Relaxed point defects in ZnTa2O6 (Pbcn)

Each is one defect in a periodic cell, named by the atoms that it adds and removes. Nearby atoms may have rearranged, and its site needn't be the most stable one. Unless it was free, the lattice is the bulk crystal's, which may come from another functional.

O in place of one Zn atom (O97Ta32Zn15, charge -4), loosely relaxed in r2SCAN:
144
Lattice="0 -11.4667 0 0 -5.7333 10.0692 -14.1808 0 0" pbc="T T T"
O -1.503 -9.107 0.277
O -5.759 -0.604 0.338
O -10.69 -9.334 0.432
O -5.97 -9.271 0.43
O -10.508 -6.471 0.448
O -1.154 -6.377 0.41
O -5.76 -6.321 0.35
O -10.7 -3.619 0.399
O -5.966 -3.53 0.435
O -1.378 -3.497 0.369
O -10.496 -0.717 0.427
O -1.191 -0.741 0.362
Ta -4.838 -10.464 1.212
Ta -2.267 -7.594 1.183
Ta -4.826 -4.72 1.212
Zn -7.115 -1.946 1.25
Ta -2.273 -1.84 1.23
Ta -9.338 -10.46 1.291
Zn -7.097 -7.667 1.251
Zn -14.136 -4.871 1.277
Ta -9.378 -4.776 1.291
Ta -11.86 -1.901 1.254
O -13.987 -10.163 1.543
Ta -11.938 -7.759 1.472
O -12.979 -12.354 2.141
O -3.7 -12.196 2.071
O -12.948 -9.373 2.079
O -8.199 -9.269 2.084
O -3.521 -9.307 2.081
O -13.087 -6.47 2.126
O -3.663 -6.441 2.088
O -12.772 -3.561 2.133
O -8.223 -3.565 2.052
O -3.489 -3.6 2.103
O -8.417 -12.073 2.159
O -8.374 -6.322 2.188
O -5.764 -10.866 2.867
O -10.509 -10.758 2.909
O -1.397 -8.015 2.859
O -5.747 -5.121 2.872
O -1.365 -2.312 2.868
O -10.664 -2.195 2.93
O -5.962 -7.929 2.956
O -10.567 -7.808 3.015
O -1.145 -5.088 2.954
O -10.515 -5.024 2.971
O -5.981 -2.187 2.958
O -1.487 -11.041 3.145
Ta -4.842 -12.468 3.749
Zn -14.115 -12.11 3.662
Ta -2.321 -9.616 3.718
Ta -11.841 -9.448 3.675
Ta -4.826 -6.733 3.727
Ta -2.252 -3.874 3.725
Ta -9.379 -12.468 3.802
Zn -7.106 -9.537 3.786
Zn -0.013 -6.693 3.779
Ta -11.91 -3.883 3.806
Zn -7.112 -3.776 3.763
Ta -9.268 -6.703 3.869
O -8.223 -13.642 4.593
O -3.474 -13.591 4.598
O -13.069 -10.665 4.554
O -3.729 -10.724 4.628
O -8.163 -7.934 4.636
O -3.508 -7.857 4.644
O -13.06 -5.045 4.605
O -3.646 -5.001 4.606
O -12.79 -13.735 4.653
O -8.442 -10.863 4.679
O -12.812 -7.931 4.671
O -8.397 -5.084 4.707
O -10.547 -12.171 5.446
O -5.767 -12.055 5.403
O -1.404 -9.19 5.392
O -5.745 -6.311 5.386
O -10.685 -3.569 5.448
O -1.38 -3.468 5.399
O -1.089 -12.149 5.513
O -10.697 -9.298 5.522
O -5.98 -9.248 5.481
O -10.509 -6.417 5.485
O -1.147 -6.395 5.458
O -5.966 -3.503 5.462
Ta -2.264 -13.297 6.239
Zn -14.121 -10.512 6.223
Ta -4.84 -4.699 6.239
Ta -11.918 -13.318 6.309
Zn -7.135 -13.347 6.307
Ta -9.37 -10.444 6.336
Ta -4.84 -10.425 6.265
Zn -7.088 -7.652 6.323
Ta -11.884 -7.595 6.31
Ta -2.265 -7.585 6.257
Zn -14.148 -4.807 6.314
Ta -9.362 -4.679 6.362
O -8.192 -14.972 7.118
O -3.498 -15.028 7.108
O -3.646 -12.16 7.119
O -13.043 -12.141 7.12
O -8.225 -9.261 7.133
O -3.484 -9.309 7.141
O -13.08 -6.458 7.059
O -3.632 -6.438 7.131
O -12.799 -14.936 7.152
O -8.456 -12.054 7.218
O -12.811 -9.207 7.187
O -8.41 -6.317 7.189
O -1.385 -13.723 7.899
O -10.687 -13.624 7.926
O -5.765 -10.852 7.916
O -1.374 -8.004 7.915
O -5.739 -5.136 7.899
O -5.973 -13.665 7.975
O -10.555 -10.77 7.983
O -1.107 -10.785 7.967
O -10.708 -7.883 7.997
O -5.954 -7.939 7.985
O -10.48 -5.004 7.968
O -1.128 -5.049 7.962
Ta -2.295 -15.352 8.749
Zn -7.094 -15.268 8.808
Zn -14.132 -12.467 8.829
Ta -4.848 -12.468 8.755
Ta -11.93 -9.645 8.838
Ta -2.244 -9.626 8.776
Zn -7.123 -9.548 8.821
Ta -4.814 -6.758 8.77
Ta -9.36 -6.735 8.829
Ta -11.939 -15.32 8.881
Ta -9.406 -12.499 8.89
Zn -14.158 -6.611 8.884
O -12.845 -16.731 9.408
O -3.659 -16.495 9.634
O -8.218 -13.679 9.633
O -3.541 -13.586 9.627
O -13.055 -10.835 9.626
O -3.644 -10.751 9.636
O -8.211 -7.922 9.613
O -3.494 -7.905 9.646
O -8.41 -16.606 9.708
O -12.845 -13.792 9.692
O -8.434 -10.876 9.709
O -12.828 -8.064 9.697

O in place of one Zn atom (O97Ta32Zn15, charge +1, atomic moments summing to 0.9 μB), loosely relaxed in r2SCAN:
144
Lattice="0 -11.4667 0 0 -5.7333 10.0692 -14.1808 0 0" pbc="T T T"
O -1.41 -9.154 0.341
O -1.153 -0.774 0.336
O -5.744 -0.602 0.349
O -10.729 -9.32 0.426
O -5.974 -9.276 0.432
O -10.549 -6.438 0.419
O -5.764 -6.325 0.363
O -10.721 -3.565 0.416
O -1.384 -3.496 0.357
O -10.527 -0.737 0.404
O -1.13 -6.397 0.455
O -5.972 -3.539 0.45
O -13.415 -10.895 0.961
Ta -4.827 -10.456 1.216
Ta -2.264 -7.607 1.214
Ta -4.823 -4.721 1.23
Ta -11.732 -2.051 1.161
Zn -7.062 -1.921 1.247
Ta -2.278 -1.846 1.217
Ta -9.342 -10.441 1.307
Zn -7.052 -7.677 1.251
Ta -9.308 -4.761 1.335
Zn -0.057 -4.783 1.255
Ta -11.935 -7.54 1.364
O -12.993 -11.929 1.767
O -3.645 -12.178 2.091
O -8.223 -9.253 2.087
O -3.478 -9.324 2.092
O -3.649 -6.449 2.098
O -13.04 -6.312 2.112
O -3.469 -3.586 2.105
O -8.239 -3.51 2.081
O -8.46 -12.058 2.157
O -8.434 -6.308 2.183
O -12.857 -3.37 2.167
O -12.767 -9.057 2.261
O -5.746 -10.876 2.869
O -10.568 -10.723 2.93
O -1.371 -8.015 2.883
O -5.744 -5.131 2.881
O -10.583 -4.964 2.924
O -1.342 -2.283 2.87
O -10.767 -2.086 2.927
O -1.19 -10.92 3.028
O -5.979 -7.93 2.96
O -10.679 -7.822 2.953
O -1.133 -5.075 2.976
O -5.975 -2.194 2.957
Ta -4.82 -12.482 3.738
Ta -2.257 -9.666 3.697
Ta -4.82 -6.753 3.73
Ta -2.277 -3.886 3.741
Ta -9.349 -12.453 3.824
Zn -0.126 -12.387 3.815
Zn -7.06 -9.538 3.767
Zn -0.042 -6.698 3.771
Ta -11.942 -3.877 3.829
Zn -7.056 -3.789 3.769
Ta -11.918 -9.604 3.854
Ta -9.344 -6.744 3.858
O -12.87 -13.687 4.649
O -8.245 -13.66 4.596
O -3.468 -13.624 4.613
O -13.056 -10.836 4.567
O -3.652 -10.765 4.616
O -8.225 -7.934 4.623
O -3.496 -7.888 4.625
O -13.063 -5.046 4.63
O -3.629 -5.023 4.618
O -8.459 -10.857 4.676
O -12.821 -7.975 4.717
O -8.464 -5.09 4.668
O -5.749 -12.068 5.387
O -1.376 -9.214 5.379
O -5.736 -6.318 5.389
O -10.759 -3.543 5.45
O -1.366 -3.466 5.397
O -10.572 -12.162 5.462
O -1.142 -12.147 5.549
O -10.713 -9.285 5.484
O -5.98 -9.27 5.473
O -10.562 -6.409 5.466
O -1.126 -6.422 5.489
O -5.973 -3.527 5.483
Ta -4.83 -10.452 6.245
Ta -2.3 -7.607 6.224
Zn -7.074 -13.38 6.286
Ta -11.955 -13.273 6.277
Ta -2.307 -13.336 6.284
Zn -0.068 -10.521 6.277
Ta -9.345 -10.422 6.341
Zn -7.046 -7.646 6.282
Zn -0.06 -4.8 6.294
Ta -9.362 -4.681 6.317
Ta -4.822 -4.71 6.258
Ta -11.914 -7.539 6.355
O -3.467 -15.052 7.139
O -8.254 -14.966 7.124
O -3.652 -12.184 7.141
O -13.047 -12.117 7.141
O -8.221 -9.25 7.136
O -3.484 -9.325 7.131
O -3.622 -6.448 7.137
O -12.834 -14.906 7.214
O -8.47 -12.063 7.192
O -12.847 -9.2 7.165
O -13.037 -6.376 7.195
O -8.452 -6.294 7.166
O -1.372 -13.746 7.922
O -5.748 -10.874 7.904
O -1.388 -8.051 7.884
O -5.736 -5.143 7.905
O -5.99 -13.67 7.991
O -10.748 -13.648 8.009
O -10.556 -10.768 7.968
O -1.136 -10.815 8.008
O -10.713 -7.885 7.975
O -5.966 -7.926 7.982
O -1.072 -5.051 8.02
O -10.573 -4.983 7.979
Zn -0.123 -6.762 8.741
Ta -2.259 -15.368 8.811
Zn -7.065 -15.288 8.792
Ta -11.799 -15.163 8.792
Ta -4.844 -12.493 8.781
Zn -0.056 -12.427 8.821
Ta -11.955 -9.665 8.776
Ta -2.296 -9.643 8.779
Zn -7.038 -9.531 8.804
Ta -4.81 -6.759 8.773
Ta -9.322 -6.742 8.82
Ta -9.323 -12.453 8.876
O -3.638 -16.512 9.65
O -8.23 -13.665 9.646
O -3.503 -13.619 9.65
O -13.048 -10.818 9.639
O -8.217 -7.928 9.624
O -12.925 -16.726 9.748
O -8.459 -16.588 9.701
O -12.837 -13.762 9.749
O -8.445 -10.857 9.712
O -3.651 -10.777 9.652
O -12.819 -8.044 9.682
O -3.49 -7.92 9.651

O in place of one Zn atom (O97Ta32Zn15, charge -1, atomic moments summing to 0.9 μB), loosely relaxed in r2SCAN:
144
Lattice="0 -11.4667 0 0 -5.7333 10.0692 -14.1808 0 0" pbc="T T T"
O -1.17 -0.861 0.09
O -1.405 -9.105 0.306
O -5.763 -0.585 0.347
O -10.686 -9.306 0.424
O -5.964 -9.259 0.433
O -10.519 -6.452 0.421
O -1.131 -6.353 0.424
O -5.737 -6.308 0.365
O -10.688 -3.603 0.409
O -5.953 -3.507 0.439
O -1.375 -3.488 0.394
O -10.523 -0.709 0.427
Ta -4.84 -10.451 1.215
Zn -7.089 -7.66 1.248
Ta -2.25 -7.571 1.166
Ta -4.799 -4.682 1.198
Ta -2.199 -1.774 1.208
Ta -9.344 -10.448 1.294
Ta -11.922 -7.595 1.308
Zn -14.165 -4.779 1.263
Ta -9.344 -4.724 1.288
Zn -7.11 -1.915 1.268
Ta -11.921 -1.824 1.301
O -1.623 -11.176 2.014
O -13.057 -12.21 2.142
O -3.725 -12.209 2.066
O -8.202 -9.267 2.08
O -3.514 -9.27 2.114
O -13.047 -6.385 2.078
O -3.629 -6.434 2.101
O -3.464 -3.567 2.107
O -8.212 -3.531 2.074
O -8.433 -12.063 2.163
O -12.758 -9.142 2.182
O -8.413 -6.329 2.158
O -12.792 -3.485 2.155
O -5.745 -10.856 2.882
O -10.54 -10.767 2.931
O -1.369 -7.998 2.864
O -10.673 -7.874 2.94
O -5.741 -5.108 2.867
O -10.524 -5.035 2.936
O -1.324 -2.27 2.887
O -10.7 -2.168 2.938
O -5.961 -7.911 2.961
O -1.124 -5.071 2.966
O -5.987 -2.206 2.971
O -1.138 -10.887 3.22
Ta -4.843 -12.489 3.733
Ta -4.861 -6.675 3.702
Ta -2.251 -3.869 3.724
Zn -14.087 -12.503 3.838
Ta -9.361 -12.488 3.813
Ta -11.923 -9.635 3.787
Zn -7.092 -9.551 3.788
Ta -2.438 -9.395 3.819
Ta -9.33 -6.761 3.81
Zn -14.162 -6.674 3.778
Ta -11.885 -3.903 3.803
Zn -7.115 -3.803 3.789
O -8.218 -13.665 4.602
O -3.469 -13.593 4.608
O -13.067 -10.802 4.606
O -3.646 -10.717 4.603
O -8.193 -7.943 4.6
O -3.471 -7.875 4.623
O -13.041 -5.071 4.587
O -3.623 -5.002 4.618
O -12.791 -13.773 4.697
O -8.439 -10.873 4.674
O -12.811 -8.008 4.664
O -8.42 -5.139 4.674
O -10.547 -12.177 5.448
O -5.735 -12.043 5.4
O -10.702 -9.313 5.446
O -1.376 -9.184 5.383
O -10.525 -6.45 5.447
O -5.715 -6.32 5.398
O -10.686 -3.586 5.444
O -1.366 -3.446 5.394
O -1.113 -12.13 5.523
O -5.947 -9.25 5.476
O -1.126 -6.406 5.465
O -5.954 -3.518 5.472
Zn -7.091 -13.373 6.29
Ta -2.275 -13.304 6.265
Zn -14.155 -10.528 6.311
Ta -9.349 -10.441 6.33
Ta -4.831 -10.438 6.28
Ta -11.882 -7.602 6.308
Zn -7.081 -7.643 6.293
Ta -2.246 -7.547 6.323
Zn -14.15 -4.75 6.272
Ta -9.34 -4.713 6.333
Ta -4.813 -4.691 6.261
Ta -11.887 -13.324 6.356
O -8.195 -14.995 7.103
O -3.471 -15.026 7.137
O -3.643 -12.159 7.135
O -13.034 -12.138 7.12
O -8.209 -9.255 7.105
O -3.458 -9.298 7.131
O -13.04 -6.418 7.05
O -3.612 -6.424 7.149
O -12.792 -14.934 7.191
O -8.431 -12.051 7.19
O -12.8 -9.208 7.188
O -8.426 -6.331 7.192
O -1.37 -13.717 7.914
O -10.669 -13.608 7.947
O -5.747 -10.847 7.921
O -1.325 -8.033 7.899
O -5.715 -5.134 7.912
O -1.108 -5.032 7.926
O -5.969 -13.664 7.984
O -10.531 -10.754 7.97
O -1.121 -10.79 7.999
O -10.697 -7.89 7.965
O -5.948 -7.933 7.987
O -10.509 -5.018 7.962
Ta -2.244 -15.364 8.774
Zn -7.087 -15.289 8.799
Ta -4.843 -12.478 8.775
Zn -14.166 -12.427 8.816
Ta -2.249 -9.611 8.797
Zn -7.102 -9.527 8.818
Ta -4.817 -6.761 8.793
Ta -9.357 -6.749 8.846
Zn -14.056 -6.628 8.766
Ta -11.898 -15.37 8.876
Ta -9.342 -12.485 8.854
Ta -11.903 -9.629 8.859
O -12.917 -16.647 9.536
O -8.198 -13.674 9.62
O -3.502 -13.592 9.643
O -13.038 -10.819 9.63
O -3.637 -10.748 9.642
O -8.21 -7.932 9.625
O -8.429 -16.603 9.71
O -3.624 -16.487 9.671
O -12.805 -13.732 9.703
O -8.418 -10.868 9.705
O -12.792 -8.033 9.705
O -3.485 -7.907 9.659

O in place of one Zn atom (O97Ta32Zn15, charge -3, atomic moments summing to 0.9 μB), loosely relaxed in r2SCAN:
144
Lattice="0 -11.4667 0 0 -5.7333 10.0692 -14.1808 0 0" pbc="T T T"
O -1.828 -11.545 0.153
O -1.336 -9.036 0.345
O -10.696 -9.31 0.428
O -10.53 -6.442 0.412
O -5.746 -6.311 0.38
O -10.678 -3.614 0.39
O -5.959 -3.519 0.441
O -1.42 -3.47 0.388
O -10.587 -0.707 0.443
O -5.751 -0.607 0.386
O -5.995 -9.266 0.471
O -1.142 -6.319 0.456
O -0.188 -1.34 0.877
Ta -2.247 -7.557 1.208
Ta -4.809 -4.684 1.246
Ta -2.069 -1.702 1.185
Ta -9.335 -10.433 1.296
Ta -4.849 -10.443 1.256
Ta -11.927 -7.568 1.324
Zn -7.091 -7.633 1.269
Ta -9.36 -4.696 1.281
Zn -0.002 -4.734 1.265
Zn -7.092 -1.931 1.266
Ta -12.174 -1.585 1.318
O -3.615 -12.173 2.121
O -8.43 -12.064 2.143
O -8.189 -9.251 2.077
O -3.475 -9.314 2.094
O -3.644 -6.416 2.116
O -13.037 -6.326 2.072
O -3.472 -3.551 2.11
O -8.216 -3.516 2.08
O -12.867 -3.299 2.135
O -12.803 -9.086 2.173
O -8.438 -6.312 2.164
O -12.703 -11.744 2.475
O -5.745 -10.874 2.905
O -1.378 -7.983 2.894
O -10.678 -7.86 2.914
O -5.741 -5.113 2.894
O -10.561 -4.98 2.921
O -10.768 -2.089 2.877
O -10.43 -10.707 2.97
O -5.958 -7.923 2.978
O -1.123 -5.036 2.96
O -5.951 -2.197 2.976
O -1.403 -2.221 2.966
O -1.226 -10.904 3.074
Ta -4.77 -12.5 3.739
Ta -11.996 -9.766 3.727
Ta -2.263 -9.624 3.722
Ta -2.272 -3.847 3.728
Ta -9.38 -12.493 3.778
Zn -0.026 -12.324 3.816
Zn -7.095 -9.547 3.795
Ta -9.358 -6.759 3.811
Zn -14.158 -6.684 3.755
Ta -4.816 -6.732 3.752
Ta -11.898 -3.808 3.768
Zn -7.089 -3.798 3.792
O -13.042 -5.009 4.531
O -8.238 -13.675 4.578
O -3.647 -10.741 4.633
O -12.807 -8.05 4.617
O -8.213 -7.936 4.601
O -3.631 -5.003 4.633
O -12.832 -13.708 4.696
O -3.488 -13.638 4.679
O -8.424 -10.901 4.679
O -3.487 -7.857 4.652
O -8.449 -5.129 4.676
O -13.127 -10.761 4.762
O -10.562 -12.182 5.432
O -5.72 -12.065 5.402
O -10.731 -9.367 5.383
O -1.394 -9.194 5.419
O -10.546 -6.451 5.434
O -1.114 -6.418 5.445
O -5.73 -6.315 5.412
O -10.716 -3.571 5.419
O -1.364 -3.484 5.406
O -5.967 -9.263 5.493
O -5.948 -3.522 5.505
O -1.137 -12.183 5.587
Zn -14.127 -4.791 6.25
Zn -7.092 -13.377 6.282
Ta -2.267 -13.381 6.344
Ta -4.829 -10.457 6.258
Ta -9.373 -10.445 6.304
Ta -11.905 -7.653 6.269
Zn -7.097 -7.639 6.312
Ta -2.258 -7.572 6.258
Ta -9.368 -4.719 6.333
Ta -4.798 -4.702 6.288
Ta -11.916 -13.308 6.353
Zn -0.044 -10.512 6.374
O -13.029 -6.44 7.01
O -8.22 -14.998 7.098
O -8.219 -9.271 7.09
O -3.423 -15.112 7.207
O -12.787 -14.937 7.195
O -13.05 -12.157 7.179
O -3.631 -12.197 7.172
O -8.441 -12.065 7.179
O -3.481 -9.304 7.156
O -12.791 -9.221 7.185
O -3.621 -6.447 7.164
O -8.462 -6.322 7.205
O -5.738 -10.874 7.919
O -1.356 -7.987 7.933
O -10.652 -7.909 7.896
O -5.766 -5.163 7.904
O -1.022 -5.068 7.914
O -1.352 -13.801 7.976
O -5.965 -13.679 8.004
O -10.683 -13.612 7.952
O -10.531 -10.765 7.952
O -1.146 -10.785 8.037
O -5.964 -7.939 8.005
O -10.539 -5.01 7.97
Zn -7.093 -15.281 8.807
Ta -9.353 -12.476 8.843
Ta -4.828 -12.497 8.801
Ta -2.301 -9.595 8.797
Zn -7.098 -9.542 8.803
Ta -4.827 -6.756 8.804
Zn -14.129 -6.645 8.821
Ta -2.176 -15.497 8.898
Ta -11.917 -15.365 8.889
Zn -0.014 -12.428 8.852
Ta -11.888 -9.61 8.877
Ta -9.411 -6.76 8.864
O -12.924 -16.664 9.569
O -3.8 -16.419 9.595
O -8.212 -13.665 9.624
O -12.673 -7.971 9.564
O -8.232 -7.926 9.622
O -8.449 -16.606 9.706
O -12.805 -13.729 9.712
O -3.5 -13.6 9.691
O -8.421 -10.867 9.704
O -13.06 -10.776 9.652
O -3.651 -10.741 9.661
O -3.435 -7.843 9.68

O in place of one Ta atom (O97Ta31Zn16, charge -1), loosely relaxed in r2SCAN:
144
Lattice="0 -11.4667 0 0 -5.7333 10.0692 -14.1808 0 0" pbc="T T T"
O -5.956 -9.271 0.43
O -1.356 -9.221 0.359
O -10.568 -6.395 0.419
O -5.724 -6.354 0.358
O -1.118 -6.413 0.445
O -10.715 -3.569 0.443
O -5.956 -3.551 0.428
O -1.37 -3.496 0.353
O -10.563 -0.717 0.412
O -1.147 -0.725 0.392
O -5.714 -0.606 0.354
O -10.759 -9.297 0.471
Zn -0.077 -10.656 1.224
Ta -4.825 -10.452 1.211
Ta -2.265 -7.59 1.21
Zn -14.141 -4.796 1.248
Ta -4.835 -4.737 1.224
Zn -7.086 -1.93 1.241
Ta -2.295 -1.885 1.195
Zn -7.123 -7.666 1.278
Ta -11.788 -7.544 1.335
Ta -9.339 -4.69 1.312
Ta -11.89 -1.839 1.309
Ta -9.386 -10.448 1.361
O -13.087 -12.168 2.096
O -3.62 -12.199 2.085
O -8.355 -12.095 2.136
O -8.202 -9.26 2.102
O -3.46 -9.329 2.097
O -3.618 -6.463 2.105
O -13.034 -6.434 2.074
O -3.465 -3.603 2.101
O -8.197 -3.514 2.082
O -8.429 -6.29 2.171
O -12.825 -3.466 2.173
O -12.926 -9.316 2.334
O -10.449 -10.926 2.843
O -5.707 -10.879 2.877
O -1.164 -10.85 2.947
O -1.36 -8.025 2.867
O -10.646 -7.809 2.875
O -5.725 -5.147 2.886
O -1.131 -5.077 2.944
O -10.547 -4.997 2.944
O -1.373 -2.304 2.851
O -10.711 -2.19 2.94
O -5.946 -7.942 2.957
O -5.924 -2.225 2.951
O -12.404 -9.582 3.621
Ta -4.814 -12.494 3.732
Zn -0.051 -12.525 3.714
Ta -2.262 -9.628 3.729
Ta -4.826 -6.757 3.747
Ta -2.267 -3.902 3.747
Ta -9.37 -12.409 3.754
Zn -7.111 -9.543 3.788
Ta -9.357 -6.749 3.824
Zn -0.021 -6.624 3.753
Ta -11.891 -3.86 3.817
Zn -7.129 -3.756 3.805
O -12.993 -10.522 4.241
O -8.224 -13.616 4.582
O -3.427 -13.606 4.617
O -3.608 -10.758 4.619
O -8.191 -7.91 4.608
O -3.448 -7.894 4.619
O -13.069 -5.004 4.599
O -3.623 -5.019 4.622
O -12.811 -13.673 4.673
O -8.446 -10.842 4.674
O -12.991 -7.83 4.715
O -8.448 -5.101 4.684
O -5.713 -12.069 5.389
O -1.338 -9.215 5.389
O -10.557 -6.398 5.433
O -5.716 -6.331 5.407
O -1.339 -3.449 5.385
O -10.564 -12.138 5.473
O -1.048 -12.104 5.451
O -5.941 -9.265 5.466
O -1.156 -6.369 5.49
O -10.73 -3.546 5.479
O -5.95 -3.52 5.476
O -10.66 -9.169 5.662
Ta -2.214 -13.292 6.244
Ta -4.822 -10.457 6.246
Ta -11.887 -7.655 6.208
Zn -7.134 -13.372 6.272
Ta -11.887 -13.288 6.336
Ta -9.404 -10.389 6.298
Zn -7.118 -7.67 6.316
Ta -2.261 -7.583 6.256
Zn -14.111 -4.839 6.328
Ta -9.367 -4.71 6.338
Ta -4.826 -4.703 6.259
Zn -0.03 -10.466 6.37
O -8.224 -14.993 7.119
O -3.442 -15.044 7.121
O -3.601 -12.201 7.126
O -13.047 -12.073 7.055
O -8.185 -9.292 7.124
O -3.457 -9.331 7.128
O -3.61 -6.453 7.139
O -13.011 -6.45 7.123
O -12.832 -14.898 7.226
O -8.437 -12.076 7.204
O -12.839 -9.223 7.191
O -8.468 -6.324 7.185
O -1.336 -13.737 7.904
O -5.709 -10.887 7.909
O -1.355 -8.038 7.904
O -5.722 -5.135 7.914
O -5.963 -13.679 7.98
O -10.741 -13.593 8.007
O -10.539 -10.753 8.002
O -1.145 -10.849 8.008
O -10.749 -7.866 8.047
O -5.949 -7.936 7.981
O -1.111 -5.077 7.993
O -10.567 -4.985 7.983
Ta -2.254 -15.36 8.758
Zn -7.15 -15.291 8.836
Ta -9.333 -12.457 8.82
Ta -4.825 -12.507 8.762
Zn -14.115 -12.426 8.839
Ta -11.891 -9.592 8.839
Zn -7.101 -9.557 8.799
Ta -2.278 -9.649 8.771
Ta -4.822 -6.752 8.761
Zn -14.123 -6.727 8.776
Ta -11.927 -15.347 8.876
Ta -9.361 -6.755 8.859
O -3.612 -16.492 9.644
O -8.233 -13.657 9.648
O -3.452 -13.634 9.642
O -13.039 -10.79 9.616
O -8.215 -7.954 9.618
O -3.475 -7.918 9.637
O -8.469 -16.617 9.71
O -13.06 -16.548 9.66
O -8.441 -10.865 9.726
O -3.625 -10.774 9.657
O -12.83 -8.017 9.75
O -12.835 -13.772 9.8

O in place of one Ta atom (O97Ta31Zn16, charge -3), loosely relaxed in r2SCAN:
144
Lattice="0 -11.4667 0 0 -5.7333 10.0692 -14.1808 0 0" pbc="T T T"
O -10.717 -9.328 0.43
O -5.948 -9.268 0.42
O -1.378 -9.188 0.351
O -1.123 -6.395 0.422
O -5.729 -6.337 0.354
O -5.949 -3.542 0.417
O -1.359 -3.467 0.355
O -10.537 -0.727 0.416
O -1.125 -0.67 0.412
O -5.713 -0.603 0.35
O -10.556 -6.477 0.453
O -10.72 -3.595 0.457
Ta -4.826 -10.452 1.207
Ta -2.272 -7.569 1.191
Zn -14.113 -4.787 1.242
Ta -4.82 -4.719 1.22
Zn -7.095 -1.956 1.234
Ta -2.258 -1.845 1.202
Zn -14.15 -10.537 1.28
Ta -9.361 -10.46 1.331
Zn -7.129 -7.673 1.275
Ta -9.377 -4.758 1.308
Ta -11.879 -1.841 1.31
Ta -11.936 -7.701 1.456
O -13.077 -12.17 2.059
O -3.622 -12.191 2.085
O -8.311 -12.125 2.128
O -8.172 -9.282 2.091
O -3.483 -9.307 2.087
O -13.036 -6.369 2.069
O -3.634 -6.441 2.088
O -8.213 -3.568 2.063
O -3.458 -3.584 2.094
O -13.018 -9.176 2.176
O -8.421 -6.326 2.19
O -12.818 -3.459 2.174
O -10.36 -10.947 2.832
O -5.712 -10.876 2.874
O -1.207 -10.816 2.92
O -1.407 -7.982 2.865
O -10.647 -7.837 2.898
O -5.73 -5.128 2.874
O -1.136 -5.059 2.935
O -1.356 -2.267 2.867
O -10.698 -2.197 2.948
O -5.923 -2.231 2.946
O -5.949 -7.934 2.953
O -10.547 -5.025 2.965
O -12.377 -10.058 3.631
Ta -4.824 -12.492 3.73
Zn -14.167 -12.434 3.742
Ta -9.348 -12.417 3.739
Ta -2.282 -9.601 3.719
Ta -4.837 -6.739 3.736
Zn -0.032 -6.63 3.74
Ta -2.259 -3.878 3.744
Zn -7.124 -9.553 3.794
Ta -9.374 -6.779 3.833
Ta -11.889 -3.871 3.815
Zn -7.157 -3.768 3.796
O -13.24 -10.668 4.419
O -8.206 -13.634 4.583
O -3.443 -13.6 4.61
O -3.623 -10.744 4.614
O -8.193 -7.937 4.613
O -3.477 -7.866 4.618
O -13.082 -4.987 4.603
O -3.63 -4.998 4.61
O -12.806 -13.698 4.67
O -8.427 -10.867 4.693
O -13.021 -7.77 4.733
O -8.443 -5.124 4.684
O -5.721 -12.068 5.389
O -1.385 -9.177 5.386
O -10.554 -6.41 5.436
O -5.729 -6.32 5.397
O -1.352 -3.438 5.386
O -10.554 -12.157 5.462
O -1.096 -12.098 5.468
O -5.941 -9.264 5.463
O -1.192 -6.331 5.489
O -10.72 -3.562 5.471
O -5.955 -3.519 5.471
O -10.653 -9.189 5.718
Ta -2.229 -13.293 6.245
Ta -4.821 -10.454 6.246
Ta -11.955 -7.668 6.16
Ta -2.268 -7.565 6.25
Zn -7.178 -13.375 6.298
Ta -11.884 -13.299 6.322
Zn -14.162 -10.435 6.304
Ta -9.407 -10.423 6.318
Zn -7.131 -7.685 6.317
Zn -14.074 -4.878 6.347
Ta -9.375 -4.737 6.331
Ta -4.832 -4.7 6.253
O -8.219 -15.025 7.11
O -3.456 -15.041 7.123
O -3.619 -12.189 7.126
O -13.048 -12.095 7.055
O -8.176 -9.316 7.129
O -3.471 -9.323 7.138
O -3.629 -6.441 7.134
O -12.822 -14.907 7.206
O -8.468 -12.095 7.244
O -12.851 -9.205 7.209
O -12.994 -6.435 7.161
O -8.459 -6.348 7.177
O -1.347 -13.724 7.909
O -5.722 -10.879 7.908
O -1.367 -8.007 7.905
O -5.727 -5.134 7.912
O -5.97 -13.677 7.975
O -10.727 -13.626 7.974
O -10.554 -10.78 8.018
O -1.133 -10.81 7.982
O -5.948 -7.936 7.978
O -1.12 -5.063 7.99
O -10.547 -5.006 7.982
O -10.731 -7.899 8.095
Zn -7.155 -15.306 8.828
Ta -2.259 -15.349 8.756
Ta -4.842 -12.496 8.756
Zn -14.087 -12.403 8.824
Ta -11.877 -9.582 8.832
Zn -7.128 -9.578 8.813
Ta -2.262 -9.625 8.766
Ta -9.364 -6.781 8.847
Ta -4.822 -6.754 8.76
Zn -14.094 -6.689 8.799
Ta -11.908 -15.336 8.867
Ta -9.388 -12.499 8.889
O -13.052 -16.523 9.643
O -3.616 -16.483 9.642
O -8.221 -13.69 9.646
O -3.471 -13.616 9.634
O -13.051 -10.766 9.602
O -3.62 -10.756 9.65
O -8.207 -7.972 9.613
O -3.461 -7.887 9.645
O -8.432 -16.646 9.701
O -12.799 -13.74 9.742
O -8.444 -10.894 9.733
O -12.826 -8.01 9.757
